Relaxed structures from a DFT study of these cases:
- HfCl4 adsorbed on a full inhibitor layer of methanesulfonic acid (bound by MeSO3H + NH2* → CH3SO3* + NH3; 3.4 per nm²) on amorphous Si3N4 with 4.3 NH2 and 4.3 NH per nm²
- the reaction [CH3O3S]* + HfCl4 → Cl* + [CH3O3S]HfCl3 at a full inhibitor layer of methanesulfonic acid (bound by MeSO3H + NH2* → CH3SO3* + NH3; 3.4 per nm²) on amorphous Si3N4 with 4.3 NH2 and 4.3 NH per nm²
- the reaction N-H* + HfCl4 → N-HfCl3* + HCl at a full inhibitor layer of methanesulfonic acid (bound by MeSO3H + NH2* → CH3SO3* + NH3; 3.4 per nm²) on amorphous Si3N4 with 4.3 NH2 and 4.3 NH per nm²
- HfCl4 adsorbed on a full inhibitor layer of methanesulfonic acid (bound by MeSO3H + NH2* → CH3SO3* + NH3; 3.4 per nm²), less one molecule per cell, on amorphous Si3N4 with 4.3 NH2 and 4.3 NH per nm²
- the reaction N-H* + HfCl4 → N-HfCl3* + HCl at a full inhibitor layer of methanesulfonic acid (bound by MeSO3H + NH2* → CH3SO3* + NH3; 3.4 per nm²), less one molecule per cell, on amorphous Si3N4 with 4.3 NH2 and 4.3 NH per nm²
- the reaction [CH3O3S]* + HfCl4 → Cl* + [CH3O3S]HfCl3 at a full inhibitor layer of methanesulfonic acid (bound by MeSO3H + NH2* → CH3SO3* + NH3; 3.4 per nm²), less one molecule per cell, on amorphous Si3N4 with 4.3 NH2 and 4.3 NH per nm²

They can include metastable forms and reference structures, such as a clean host or a free molecule. Learned potentials proposed many of the starting structures, and made any amorphous part.

A slab (C4Cl4H32HfN42O12S4Si31), relaxed in r2SCAN+rVV10 with the first 39 atoms held:
130
Lattice="10.7284 0 0 0.5929 10.8538 0 0 0 27.5" pbc="T T F"
H 2.188 4.547 6
H 5.754 2.33 6.18
H 10.494 4.261 6.169
H 3.997 7.335 6.398
H 6.981 8.052 6.417
H 3.483 2.948 6.589
H 6.258 10.457 6.727
H 5.228 4.859 6.786
Si 1.007 4.577 6.898
H 1.956 8.568 7.009
H 10.335 1.802 7.178
N 3.734 6.919 7.282
Si 5.192 1.868 7.478
N 3.711 2.662 7.536
N 8.811 6.255 7.483
H 2.967 10.382 7.474
N 5.474 0.144 7.553
H 8.732 0.884 7.605
H 11.187 8.916 7.608
N 0.959 6.191 7.706
Si 7.428 7.49 7.714
N 8.138 0.096 7.828
Si 4.791 5.75 7.882
Si 2.231 7.385 7.867
N 10.335 8.554 8.019
N 1.193 3.546 8.275
Si 10.277 6.88 8.401
N 3.258 10.443 8.433
Si 10.619 2.415 8.501
N 6.178 6.616 8.522
Si 6.697 0.455 8.707
N 6.376 2.136 8.839
Si 2.889 3.427 8.774
Si 9.291 9.658 8.783
Si 8.696 4.95 8.914
N 7.897 8.588 8.904
N 9.094 3.269 8.985
N 3.942 4.813 9.137
N 2.371 7.853 9.543
Si 2.266 0.799 9.616
N 0.543 1.143 9.557
Si 3.484 9.261 9.637
Si 7.488 3.037 9.831
N 9.801 5.961 9.78
N 7.272 4.745 9.888
N 3.081 2.274 10.007
N 4.982 8.64 10.035
Si 6.636 8.921 10.038
Si 6.418 6.202 10.212
N 7.111 10.532 10.348
N 9.648 10.507 10.305
Si 3.936 5.087 10.838
N 3.43 10.565 10.799
Si 10.521 0.269 10.888
Si 1.973 7.071 11.107
N 7.05 7.585 11.085
N 5.01 6.293 11.234
N 2.313 5.341 11.311
Si 10.049 5.753 11.437
N 7.744 2.476 11.458
Si 8.442 10.289 11.507
Si 3.65 2.455 11.638
Si 4.689 7.945 11.648
N 0.971 9.696 11.603
N 4.643 3.801 11.683
N 0.389 7.057 11.731
N 10.529 4.11 11.775
N 3.028 8.002 12.138
N 4.745 1.254 12.184
N 10.461 1.374 12.248
Si 9.414 2.792 12.276
Si 1.43 4.232 12.335
Si 4.373 10.695 12.257
Si 10.672 8.571 12.425
N 8.989 8.829 12.36
Si 6.452 1.671 12.454
N 8.75 6.014 12.514
Si 7.964 7.488 12.481
N 2.199 2.703 12.581
H 4.846 4.128 12.627
N 5.268 9.268 12.632
Si 2.14 9.37 12.848
N 7.356 0.312 12.857
H 8.509 5.231 13.127
Si 1.253 1.383 13.192
N 2.329 0.004 13.285
H 5.326 9.125 13.64
H 7.592 0.013 13.793
N 8.987 3.384 13.829
O 6.328 2.573 13.902
O 1.213 4.881 13.896
O 7.07 7.498 13.924
N 0.88 8.79 13.867
H 8.389 2.826 14.418
H 9.784 3.685 14.379
O 3.58 5.342 14.36
H 1.084 8.043 14.525
O 0.787 1.773 14.746
O 4.14 2.498 14.997
S 2.277 5.392 14.959
O 9.378 0.555 15.068
H 9.43 6.331 15.112
S 5.509 2.152 15.169
H 9.673 8.122 15.155
O 5.786 0.734 15.416
S 7.423 7.532 15.436
O 1.78 6.642 15.462
C 9.151 7.269 15.588
S 10.41 1.256 15.775
Cl 4.219 9.197 15.823
H 2.392 3.249 15.943
O 7.23 8.921 15.855
H 6.204 4.176 16.077
O 6.686 6.514 16.097
H 1.506 10.161 16.114
C 2.108 4.241 16.273
C 6.293 3.134 16.385
O 10.052 2.416 16.539
H 7.331 2.813 16.482
H 1.075 4.269 16.615
H 9.335 7.227 16.662
C 0.602 0.133 16.751
H 2.78 4.598 17.054
H 1.464 0.647 17.172
Hf 5.982 10.16 17.197
H 5.761 2.948 17.317
H 11.244 10.649 17.535
Cl 7.484 0.188 17.951
Cl 4.012 1.003 18.122
Cl 5.836 8.525 18.846

A slab (C4Cl4H32HfN42O12S4Si31), relaxed in r2SCAN+rVV10 with the first 39 atoms held:
130
Lattice="10.7284 0 0 0.5929 10.8538 0 0 0 27.5" pbc="T T F"
H 2.188 4.547 6
H 5.754 2.33 6.18
H 10.494 4.261 6.169
H 3.997 7.335 6.398
H 6.981 8.052 6.417
H 3.483 2.948 6.589
H 6.258 10.457 6.727
H 5.228 4.859 6.786
Si 1.007 4.577 6.898
H 1.956 8.568 7.009
H 10.335 1.802 7.178
N 3.734 6.919 7.282
Si 5.192 1.868 7.478
N 3.711 2.662 7.536
N 8.811 6.255 7.483
H 2.967 10.382 7.474
N 5.474 0.144 7.553
H 8.732 0.884 7.605
H 11.187 8.916 7.608
N 0.959 6.191 7.706
Si 7.428 7.49 7.714
N 8.138 0.096 7.828
Si 4.791 5.75 7.882
Si 2.231 7.385 7.867
N 10.335 8.554 8.019
N 1.193 3.546 8.275
Si 10.277 6.88 8.401
N 3.258 10.443 8.433
Si 10.619 2.415 8.501
N 6.178 6.616 8.522
Si 6.697 0.455 8.707
N 6.376 2.136 8.839
Si 2.889 3.427 8.774
Si 9.291 9.658 8.783
Si 8.696 4.95 8.914
N 7.897 8.588 8.904
N 9.094 3.269 8.985
N 3.942 4.813 9.137
N 2.371 7.853 9.543
Si 2.253 0.796 9.613
N 0.53 1.128 9.554
Si 3.483 9.262 9.633
Si 7.486 3.039 9.837
N 9.806 5.953 9.789
N 7.271 4.748 9.882
N 3.056 2.275 10.012
N 4.98 8.64 10.023
Si 6.636 8.925 10.034
Si 6.425 6.206 10.212
N 7.111 10.533 10.347
N 9.648 10.477 10.319
Si 3.948 5.094 10.827
N 3.409 10.559 10.797
Si 10.513 0.258 10.9
Si 1.97 7.085 11.109
N 7.055 7.594 11.08
N 5.019 6.297 11.238
N 2.326 5.357 11.29
N 7.746 2.496 11.466
Si 10.041 5.77 11.459
Si 8.432 10.284 11.521
Si 3.654 2.461 11.631
N 4.66 3.796 11.642
Si 4.693 7.951 11.637
N 0.385 7.068 11.744
N 0.947 9.7 11.674
N 10.56 4.155 11.875
N 3.032 8.002 12.148
N 4.738 1.255 12.166
N 10.462 1.397 12.231
Si 4.362 10.706 12.244
Si 9.411 2.809 12.3
Si 1.477 4.275 12.352
N 8.965 8.828 12.415
Si 6.442 1.696 12.473
N 8.726 6.016 12.521
Si 7.932 7.483 12.502
Si 10.652 8.56 12.478
N 2.212 2.73 12.607
H 4.903 4.101 12.582
N 5.272 9.287 12.599
N 7.35 0.329 12.854
Si 2.14 9.357 12.89
Si 1.247 1.395 13.17
H 8.566 5.283 13.215
N 2.316 0.018 13.275
H 5.4 9.154 13.597
H 7.609 0.073 13.797
N 8.958 3.361 13.841
O 6.261 2.591 13.899
O 1.537 5.073 13.91
O 6.914 7.48 13.877
N 0.891 8.74 13.914
O 3.949 4.743 14.329
H 8.241 2.898 14.372
H 9.682 3.693 14.462
H 1.052 8.011 14.597
O 0.746 1.78 14.717
S 2.707 5.107 14.939
O 9.417 0.451 15.111
O 4.259 2.002 15.233
S 5.688 1.979 15.267
S 7.146 7.096 15.369
O 6.337 0.72 15.505
O 8.081 6.025 15.481
H 8.699 8.823 15.549
O 2.71 6.442 15.555
Cl 4.056 9.29 15.608
H 2.279 2.985 15.741
S 10.416 1.236 15.772
O 5.812 6.831 15.9
H 7.034 9.362 15.964
H 5.952 4.16 16.075
C 7.774 8.569 16.071
H 1.601 10.208 16.147
C 2.176 3.979 16.156
H 7.395 3.128 16.401
C 6.307 3.18 16.383
H 1.142 4.214 16.406
O 10.012 2.388 16.525
C 0.687 0.194 16.76
H 2.83 4.115 17.014
H 1.543 0.754 17.13
H 7.963 8.362 17.124
Hf 4.041 7.466 17.175
H 5.902 2.923 17.36
H 0.656 10.705 17.584
Cl 4.426 5.356 18.235
Cl 1.979 7.966 18.178
Cl 5.439 8.622 18.658

A slab (C4H32N42O12S4Si31), relaxed in r2SCAN+rVV10 with the first 39 atoms held:
125
Lattice="10.7284 0 0 0.5929 10.8538 0 0 0 25" pbc="T T F"
H 2.188 4.547 6
H 5.754 2.33 6.18
H 10.494 4.261 6.169
H 3.997 7.335 6.398
H 6.981 8.052 6.418
H 3.483 2.948 6.589
H 6.258 10.457 6.727
H 5.228 4.859 6.786
Si 1.007 4.577 6.898
H 1.956 8.568 7.009
H 10.335 1.802 7.179
N 3.734 6.919 7.282
Si 5.192 1.868 7.478
N 3.711 2.662 7.536
N 8.811 6.255 7.483
H 2.967 10.382 7.474
N 5.474 0.144 7.553
H 8.732 0.884 7.606
H 11.187 8.916 7.608
N 0.959 6.191 7.706
Si 7.428 7.49 7.714
N 8.138 0.096 7.828
Si 4.791 5.75 7.882
Si 2.231 7.385 7.867
N 10.335 8.554 8.019
N 1.193 3.546 8.275
Si 10.277 6.88 8.401
N 3.258 10.443 8.433
Si 10.619 2.415 8.501
N 6.178 6.616 8.522
Si 6.697 0.455 8.707
N 6.376 2.136 8.839
Si 2.889 3.427 8.774
Si 9.291 9.658 8.783
Si 8.696 4.95 8.914
N 7.897 8.588 8.904
N 9.094 3.269 8.985
N 3.942 4.813 9.137
N 2.371 7.853 9.543
Si 2.262 0.797 9.613
N 0.539 1.14 9.556
Si 3.486 9.26 9.637
Si 7.497 3.033 9.83
N 9.803 5.953 9.785
N 7.274 4.742 9.89
N 3.076 2.269 10.001
N 4.983 8.638 10.031
Si 6.64 8.919 10.043
Si 6.42 6.2 10.213
N 7.105 10.533 10.348
N 9.637 10.519 10.319
Si 3.933 5.092 10.829
N 3.419 10.565 10.805
Si 10.521 0.265 10.889
Si 1.963 7.074 11.102
N 7.054 7.581 11.085
N 5.011 6.292 11.234
N 2.306 5.342 11.293
N 7.773 2.461 11.449
Si 10.038 5.751 11.45
Si 8.423 10.334 11.527
Si 3.665 2.454 11.62
N 4.657 3.797 11.635
Si 4.696 7.941 11.645
N 0.962 9.685 11.598
N 11.103 7.064 11.728
N 10.524 4.113 11.825
N 3.03 7.997 12.134
N 4.746 1.258 12.191
N 10.49 1.361 12.258
Si 9.421 2.767 12.312
Si 1.441 4.234 12.327
Si 4.378 10.7 12.253
Si 10.645 8.575 12.427
N 8.956 8.859 12.388
Si 6.448 1.739 12.475
N 8.745 6.025 12.532
Si 7.94 7.496 12.508
N 2.222 2.708 12.576
H 4.91 4.106 12.569
N 5.272 9.275 12.61
Si 2.132 9.357 12.835
N 7.377 0.392 12.901
Si 1.283 1.382 13.183
H 8.524 5.287 13.197
N 2.93 10.832 13.304
H 5.529 9.205 13.592
O 6.257 2.815 13.753
H 7.903 10.767 13.791
N 9.024 3.242 13.911
O 1.308 4.923 13.889
O 7.037 7.429 13.925
N 0.87 8.781 13.861
O 3.715 5.315 14.184
H 9.825 3.607 14.412
H 8.564 2.562 14.509
H 1.038 8.042 14.535
O 0.893 1.846 14.738
S 2.45 5.393 14.868
H 9.28 8.961 15.097
S 5.946 2.474 15.271
O 6.538 9.404 15.252
O 9.75 0.4 15.443
O 4.574 2.069 15.387
O 2.045 6.652 15.425
S 7.092 8.082 15.364
H 5.488 4.771 15.492
H 9.272 7.231 15.61
O 6.97 1.591 15.745
C 8.81 8.211 15.731
H 2.732 3.246 15.756
H 7.212 4.368 15.764
S 0.115 1.171 15.945
H 2.111 10.152 15.893
C 6.182 4.074 15.954
C 2.388 4.199 16.148
O 6.486 7.144 16.254
H 1.37 4.134 16.526
C 1.349 0.102 16.606
H 2.261 0.673 16.772
H 8.862 8.529 16.772
O 10.592 2.242 16.863
H 3.065 4.562 16.92
H 6.005 3.988 17.025
H 1.547 10.567 17.543

A slab (C4Cl3H31HfN42O12S4Si31), relaxed in r2SCAN+rVV10 with the first 39 atoms held:
128
Lattice="10.7284 0 0 0.5929 10.8538 0 0 0 27.5" pbc="T T F"
H 2.188 4.547 6
H 5.754 2.33 6.18
H 10.494 4.261 6.169
H 3.997 7.335 6.398
H 6.981 8.052 6.417
H 3.483 2.948 6.589
H 6.258 10.457 6.727
H 5.228 4.859 6.786
Si 1.007 4.577 6.898
H 1.956 8.568 7.009
H 10.335 1.802 7.178
N 3.734 6.919 7.282
Si 5.192 1.868 7.478
N 3.711 2.662 7.536
N 8.811 6.255 7.483
H 2.967 10.382 7.474
N 5.474 0.144 7.553
H 8.732 0.884 7.605
H 11.187 8.916 7.608
N 0.959 6.191 7.706
Si 7.428 7.49 7.714
N 8.138 0.096 7.828
Si 4.791 5.75 7.882
Si 2.231 7.385 7.867
N 10.335 8.554 8.019
N 1.193 3.546 8.275
Si 10.277 6.88 8.401
N 3.258 10.443 8.433
Si 10.619 2.415 8.501
N 6.178 6.616 8.522
Si 6.697 0.455 8.707
N 6.376 2.136 8.839
Si 2.889 3.427 8.774
Si 9.291 9.658 8.783
Si 8.696 4.95 8.914
N 7.897 8.588 8.904
N 9.094 3.269 8.985
N 3.942 4.813 9.137
N 2.371 7.853 9.543
Si 2.272 0.802 9.614
N 0.552 1.161 9.571
Si 3.483 9.261 9.64
Si 7.49 3.033 9.845
N 9.793 5.959 9.781
N 7.271 4.739 9.887
N 3.09 2.273 10.003
N 4.98 8.639 10.039
Si 6.638 8.913 10.043
Si 6.42 6.197 10.217
N 7.105 10.53 10.336
N 9.646 10.566 10.298
Si 3.947 5.079 10.833
N 3.426 10.572 10.806
Si 10.532 0.281 10.891
Si 1.976 7.057 11.091
N 7.048 7.577 11.091
N 5.009 6.29 11.235
N 2.316 5.324 11.29
Si 10.036 5.741 11.435
N 7.75 2.474 11.491
N 0.983 9.681 11.542
Si 8.436 10.329 11.489
Si 3.682 2.453 11.62
N 4.676 3.793 11.656
N 0.388 7.048 11.702
Si 4.692 7.936 11.654
N 10.523 4.092 11.778
N 3.023 7.99 12.13
N 4.749 1.251 12.191
N 10.497 1.36 12.302
Si 9.408 2.769 12.327
Si 1.43 4.214 12.296
N 8.983 8.852 12.288
Si 4.385 10.691 12.25
Si 10.65 8.572 12.355
Si 6.454 1.685 12.518
N 8.718 6.005 12.494
Si 7.967 7.509 12.496
N 2.226 2.697 12.575
H 4.921 4.115 12.592
N 5.285 9.278 12.606
Si 2.116 9.341 12.819
N 7.394 0.335 12.885
Si 1.303 1.369 13.188
N 2.927 10.809 13.311
H 8.76 5.483 13.362
H 5.399 9.126 13.603
H 7.915 10.644 13.735
N 0.832 8.742 13.818
O 6.242 2.615 13.925
N 8.989 3.129 13.933
O 1.231 4.91 13.858
O 7.267 7.709 14.01
H 8.115 3.587 14.141
O 3.627 5.084 14.188
H 9.716 3.422 14.572
O 6.586 5.44 14.642
O 4.965 7.325 14.584
O 0.965 1.802 14.802
S 2.378 5.398 14.797
S 6.281 6.826 14.863
O 5.446 0.618 15.121
O 2.118 6.781 15.152
S 5.777 2.01 15.31
Hf 0.468 8.335 15.745
H 8.031 1.564 15.816
Cl 9.906 6.289 15.809
O 1.136 10.479 15.788
H 3.171 0.503 15.935
O 4.775 2.875 15.852
H 2.44 3.441 16.004
S 0.893 0.984 16.133
Cl 9.127 9.493 16.144
C 2.147 4.454 16.249
C 7.228 2.124 16.292
H 7.488 3.175 16.403
C 6.666 7.278 16.512
H 1.11 4.538 16.568
H 6.515 8.349 16.617
C 2.532 0.868 16.739
H 7.691 7.001 16.739
O 10.776 1.711 17.018
H 2.822 4.877 16.992
H 2.88 1.825 17.114
H 5.953 6.724 17.122
H 6.971 1.684 17.255
H 2.468 0.129 17.54
Cl 1.729 8.277 17.786

A slab (C4H32N42O12S4Si31), relaxed in r2SCAN+rVV10 with the first 39 atoms held:
125
Lattice="10.7284 0 0 0.5929 10.8538 0 0 0 25" pbc="T T F"
H 2.188 4.547 6
H 5.754 2.33 6.18
H 10.494 4.261 6.169
H 3.997 7.335 6.398
H 6.981 8.052 6.418
H 3.483 2.948 6.589
H 6.258 10.457 6.727
H 5.228 4.859 6.786
Si 1.007 4.577 6.898
H 1.956 8.568 7.009
H 10.335 1.802 7.179
N 3.734 6.919 7.282
Si 5.192 1.868 7.478
N 3.711 2.662 7.536
N 8.811 6.255 7.483
H 2.967 10.382 7.474
N 5.474 0.144 7.553
H 8.732 0.884 7.606
H 11.187 8.916 7.608
N 0.959 6.191 7.706
Si 7.428 7.49 7.714
N 8.138 0.096 7.828
Si 4.791 5.75 7.882
Si 2.231 7.385 7.867
N 10.335 8.554 8.019
N 1.193 3.546 8.275
Si 10.277 6.88 8.401
N 3.258 10.443 8.433
Si 10.619 2.415 8.501
N 6.178 6.616 8.522
Si 6.697 0.455 8.707
N 6.376 2.136 8.839
Si 2.889 3.427 8.774
Si 9.291 9.658 8.783
Si 8.696 4.95 8.914
N 7.897 8.588 8.904
N 9.094 3.269 8.985
N 3.942 4.813 9.137
N 2.371 7.853 9.543
Si 2.261 0.796 9.614
N 0.54 1.139 9.557
Si 3.482 9.261 9.637
Si 7.494 3.036 9.831
N 9.801 5.956 9.785
N 7.27 4.743 9.88
N 3.077 2.268 10
N 4.98 8.641 10.031
Si 6.637 8.921 10.04
Si 6.423 6.201 10.213
N 9.641 10.513 10.311
N 7.107 10.534 10.353
Si 3.938 5.085 10.83
N 3.417 10.563 10.807
Si 10.519 0.262 10.888
Si 1.966 7.065 11.101
N 7.045 7.589 11.087
N 5.013 6.287 11.232
N 2.311 5.334 11.292
N 7.763 2.479 11.454
Si 10.031 5.751 11.45
Si 8.431 10.31 11.52
Si 3.662 2.45 11.62
N 4.659 3.79 11.642
Si 4.695 7.935 11.64
N 0.963 9.685 11.605
N 11.11 7.052 11.731
N 10.525 4.117 11.829
N 3.03 7.99 12.134
N 4.745 1.25 12.177
N 10.476 1.362 12.256
Si 9.418 2.781 12.31
Si 1.443 4.233 12.329
Si 4.371 10.697 12.257
Si 10.653 8.563 12.425
N 8.975 8.845 12.366
Si 6.446 1.722 12.46
N 8.715 6.01 12.505
Si 7.944 7.496 12.501
N 2.215 2.699 12.573
H 4.901 4.104 12.579
N 5.26 9.27 12.616
Si 2.132 9.348 12.84
N 7.337 0.344 12.879
Si 1.272 1.377 13.178
H 8.592 5.346 13.267
N 2.924 10.829 13.308
H 5.532 9.135 13.581
H 7.653 0.114 13.81
O 6.26 2.743 13.79
N 9.016 3.255 13.901
O 1.327 4.926 13.886
O 7.015 7.568 13.904
N 0.869 8.769 13.866
O 3.749 5.189 14.21
H 9.772 3.69 14.417
H 8.542 2.602 14.511
H 1.036 8.015 14.524
O 0.868 1.82 14.74
S 2.48 5.367 14.868
H 9.092 8.996 15.223
O 9.622 0.448 15.301
O 4.416 2.019 15.265
S 5.819 2.319 15.25
O 2.146 6.666 15.374
S 7.426 7.332 15.422
O 8.395 6.274 15.478
O 6.729 1.303 15.708
H 5.509 4.606 15.651
H 7.505 9.675 15.726
H 2.612 3.236 15.828
C 8.208 8.851 15.843
S 10.716 1.169 15.881
H 1.918 10.103 15.877
H 7.191 4.08 15.968
C 6.137 3.829 16.083
O 6.196 7.202 16.138
C 2.316 4.219 16.183
H 1.286 4.229 16.532
C 1.125 0.035 16.602
O 10.444 2.232 16.8
H 2.033 0.573 16.866
H 8.499 8.762 16.889
H 2.991 4.569 16.965
H 5.893 3.662 17.131
H 1.232 10.483 17.488

A slab (C4H32N42O12S4Si31), relaxed in r2SCAN+rVV10 with the first 39 atoms held:
125
Lattice="10.7284 0 0 0.5929 10.8538 0 0 0 25" pbc="T T F"
H 2.188 4.547 6
H 5.754 2.33 6.18
H 10.494 4.261 6.169
H 3.997 7.335 6.398
H 6.981 8.052 6.418
H 3.483 2.948 6.589
H 6.258 10.457 6.727
H 5.228 4.859 6.786
Si 1.007 4.577 6.898
H 1.956 8.568 7.009
H 10.335 1.802 7.179
N 3.734 6.919 7.282
Si 5.192 1.868 7.478
N 3.711 2.662 7.536
N 8.811 6.255 7.483
H 2.967 10.382 7.474
N 5.474 0.144 7.553
H 8.732 0.884 7.606
H 11.187 8.916 7.608
N 0.959 6.191 7.706
Si 7.428 7.49 7.714
N 8.138 0.096 7.828
Si 4.791 5.75 7.882
Si 2.231 7.385 7.867
N 10.335 8.554 8.019
N 1.193 3.546 8.275
Si 10.277 6.88 8.401
N 3.258 10.443 8.433
Si 10.619 2.415 8.501
N 6.178 6.616 8.522
Si 6.697 0.455 8.707
N 6.376 2.136 8.839
Si 2.889 3.427 8.774
Si 9.291 9.658 8.783
Si 8.696 4.95 8.914
N 7.897 8.588 8.904
N 9.094 3.269 8.985
N 3.942 4.813 9.137
N 2.371 7.853 9.543
Si 2.265 0.8 9.614
N 0.545 1.152 9.566
Si 3.477 9.262 9.638
Si 7.489 3.034 9.845
N 9.803 5.955 9.788
N 7.272 4.742 9.889
N 3.077 2.276 10.009
N 4.975 8.641 10.025
Si 6.631 8.918 10.029
Si 6.416 6.199 10.211
N 7.105 10.529 10.334
N 9.65 10.539 10.3
Si 3.939 5.087 10.831
N 3.422 10.567 10.802
Si 10.526 0.279 10.898
Si 1.969 7.079 11.106
N 7.033 7.586 11.075
N 5.006 6.292 11.233
N 2.318 5.346 11.298
N 7.744 2.48 11.488
Si 10.04 5.757 11.457
Si 8.438 10.311 11.483
Si 3.664 2.46 11.628
Si 4.699 7.944 11.638
N 0.966 9.69 11.589
N 4.664 3.799 11.659
N 0.385 7.064 11.735
N 10.538 4.12 11.837
N 3.031 8.009 12.137
N 4.741 1.256 12.187
N 10.481 1.375 12.279
Si 9.411 2.789 12.338
Si 1.45 4.251 12.339
N 8.957 8.838 12.322
Si 4.367 10.703 12.255
Si 10.638 8.578 12.413
Si 6.449 1.683 12.494
N 8.733 6.023 12.524
Si 7.933 7.491 12.486
N 2.226 2.72 12.601
H 4.882 4.124 12.6
N 5.27 9.284 12.606
Si 2.123 9.368 12.848
N 7.42 0.35 12.866
Si 1.277 1.391 13.208
H 8.554 5.294 13.218
N 2.927 10.848 13.298
H 5.537 9.174 13.575
H 7.868 10.641 13.693
N 8.994 3.335 13.891
O 1.351 5.004 13.88
O 6.95 7.538 13.85
N 0.825 8.841 13.855
O 6.242 2.532 13.959
O 3.764 4.967 14.331
H 8.227 3.012 14.456
H 9.749 3.663 14.478
H 0.941 8.173 14.604
O 0.838 1.829 14.757
S 2.51 5.465 14.836
O 5.695 0.387 15.078
O 2.419 6.874 15.078
H 10.529 10.387 15.112
H 3.746 2.388 15.167
S 5.984 1.777 15.334
S 7.363 7.146 15.336
O 7.297 5.722 15.465
H 9.052 0.999 15.726
O 8.585 7.828 15.653
H 5.082 7.464 15.796
C 9.819 0.254 15.922
C 4.527 2.545 15.909
H 4.737 3.603 16.042
H 6.049 8.965 16.048
S 0.619 1.079 16.157
O 7.081 2.099 16.195
H 2.015 3.585 16.188
C 6.009 7.885 16.187
O 1.677 0.136 16.344
C 2.049 4.66 16.324
H 1.062 5.023 16.606
H 4.27 2.052 16.846
H 10.203 10.59 16.858
O 0.452 2.141 17.104
H 2.781 4.945 17.078
H 6.13 7.633 17.239

A slab (C4Cl4H32HfN42O12S4Si31), relaxed in r2SCAN+rVV10 with the first 39 atoms held:
130
Lattice="10.7284 0 0 0.5929 10.8538 0 0 0 27.5" pbc="T T F"
H 2.188 4.547 6
H 5.754 2.33 6.18
H 10.494 4.261 6.169
H 3.997 7.335 6.398
H 6.981 8.052 6.417
H 3.483 2.948 6.589
H 6.258 10.457 6.727
H 5.228 4.859 6.786
Si 1.007 4.577 6.898
H 1.956 8.568 7.009
H 10.335 1.802 7.178
N 3.734 6.919 7.282
Si 5.192 1.868 7.478
N 3.711 2.662 7.536
N 8.811 6.255 7.483
H 2.967 10.382 7.474
N 5.474 0.144 7.553
H 8.732 0.884 7.605
H 11.187 8.916 7.608
N 0.959 6.191 7.706
Si 7.428 7.49 7.714
N 8.138 0.096 7.828
Si 4.791 5.75 7.882
Si 2.231 7.385 7.867
N 10.335 8.554 8.019
N 1.193 3.546 8.275
Si 10.277 6.88 8.401
N 3.258 10.443 8.433
Si 10.619 2.415 8.501
N 6.178 6.616 8.522
Si 6.697 0.455 8.707
N 6.376 2.136 8.839
Si 2.889 3.427 8.774
Si 9.291 9.658 8.783
Si 8.696 4.95 8.914
N 7.897 8.588 8.904
N 9.094 3.269 8.985
N 3.942 4.813 9.137
N 2.371 7.853 9.543
Si 2.264 0.8 9.614
N 0.542 1.149 9.568
Si 3.477 9.261 9.636
Si 7.489 3.035 9.838
N 9.806 5.953 9.79
N 7.271 4.743 9.886
N 3.08 2.272 10.003
N 4.974 8.64 10.026
Si 6.63 8.918 10.03
Si 6.415 6.199 10.209
N 7.106 10.529 10.337
N 9.645 10.528 10.306
Si 3.934 5.089 10.831
N 3.421 10.565 10.799
Si 10.524 0.268 10.897
Si 1.963 7.082 11.108
N 7.039 7.583 11.069
N 5.006 6.293 11.229
N 2.31 5.349 11.29
N 7.75 2.481 11.473
Si 10.041 5.761 11.462
Si 8.432 10.302 11.496
Si 3.665 2.457 11.623
Si 4.691 7.94 11.64
N 0.968 9.682 11.586
N 4.653 3.802 11.663
N 11.11 7.067 11.749
N 10.537 4.128 11.858
N 3.027 8.007 12.142
N 4.75 1.25 12.161
Si 4.375 10.701 12.242
N 10.481 1.371 12.282
Si 9.416 2.788 12.321
Si 1.458 4.254 12.345
N 8.955 8.833 12.338
Si 10.637 8.585 12.432
Si 6.452 1.686 12.477
N 8.733 6.02 12.529
Si 7.935 7.486 12.478
N 2.209 2.709 12.571
H 4.865 4.125 12.607
N 5.272 9.28 12.601
N 7.391 0.342 12.859
Si 2.121 9.367 12.853
Si 1.291 1.377 13.183
H 8.499 5.268 13.18
N 2.936 10.843 13.29
H 5.562 9.188 13.565
O 6.935 7.512 13.839
H 8.043 10.773 13.774
O 6.237 2.538 13.938
N 8.954 3.323 13.869
O 1.421 4.976 13.9
N 0.821 8.875 13.863
O 3.862 5.246 14.184
H 8.314 2.792 14.438
H 9.69 3.711 14.442
H 0.907 8.255 14.654
S 2.593 5.523 14.807
O 4.006 2.36 14.97
S 5.36 1.925 15.115
O 5.601 0.509 15.205
Cl 0.762 1.785 15.191
O 2.318 6.885 15.157
S 7.246 7.067 15.316
O 7.178 5.638 15.403
H 4.942 7.399 15.631
O 8.431 0.463 15.718
O 8.447 7.722 15.755
H 5.908 8.872 15.991
H 2.606 3.535 16.058
C 5.846 7.789 16.098
H 6.048 3.836 16.263
C 2.392 4.575 16.267
C 6.089 2.768 16.474
H 7.119 2.436 16.588
H 1.376 4.721 16.629
Cl 3.37 9.943 16.594
O 10.836 9.906 16.656
S 9.103 0.003 16.887
H 3.105 4.981 16.985
H 5.881 7.508 17.15
H 5.49 2.509 17.347
H 8.267 9.137 17.429
Hf 1.037 0.17 17.689
O 9.778 1.089 17.691
C 8.564 10.046 17.951
H 7.715 10.711 18.097
Cl 1.995 2.152 18.505
H 9.067 9.82 18.89
Cl 1.436 9.818 19.662
